Relaxed surfaces of ClAlTe3Ti (P-3m1)

Miller indices refer to the conventional cell with roughly a = 3.9 Å, c = 26.5 Å. A slab's termination, or an adsorbate's site, needn't be the most stable one. Unless it was free, the lattice is the bulk crystal's, which may come from another functional.

A (0001) slab (2 Al, 2 Cl, 6 Te and 2 Ti atoms), relaxed in r2SCAN:
12
Lattice="3.9322 0 0 -1.9661 3.4054 0 0 0 38.566" pbc="T T F"
Cl 0 2.27 7.045
Al 0 2.27 9.118
Te 0 0 10.421
Te 0 2.27 14.272
Ti 0 0 15.921
Te 1.966 1.135 17.559
Te 0 2.27 21.007
Ti 0 0 22.645
Te 1.966 1.135 24.294
Te 0 0 28.145
Al 1.966 1.135 29.448
Cl 1.966 1.135 31.521

A (0001) slab (6 Al, 6 Cl, 18 Te and 6 Ti atoms), relaxed in r2SCAN with the first 27 atoms held:
36
Lattice="0 6.8107 0 -5.8982 3.4054 0 0 0 38.566" pbc="T T F"
Cl -3.932 2.27 5.795
Cl 0 2.27 5.795
Cl -1.966 5.676 5.795
Al -3.932 2.27 7.868
Al 0 2.27 7.868
Al -1.966 5.676 7.868
Te 0 0 9.171
Te -1.966 3.405 9.171
Te -3.932 6.811 9.171
Te -3.932 2.27 13.022
Te 0 2.27 13.022
Te -1.966 5.676 13.022
Ti 0 0 14.671
Ti -1.966 3.405 14.671
Ti -3.932 6.811 14.671
Te -1.966 1.135 16.309
Te -3.932 4.54 16.309
Te 0 4.54 16.309
Te -3.932 2.27 19.757
Te 0 2.27 19.757
Te -1.966 5.676 19.757
Ti 0 0 21.395
Ti -1.966 3.405 21.395
Ti -3.932 6.811 21.395
Te -1.966 1.135 23.044
Te -3.932 4.54 23.044
Te 0 4.54 23.044
Te -0.044 0.026 26.89
Te -2.01 3.431 26.89
Te -3.976 6.836 26.89
Al -2.01 1.161 28.192
Al -3.976 4.566 28.192
Al -0.044 4.566 28.192
Cl -2.012 1.162 30.266
Cl -3.979 4.567 30.266
Cl -0.046 4.568 30.266
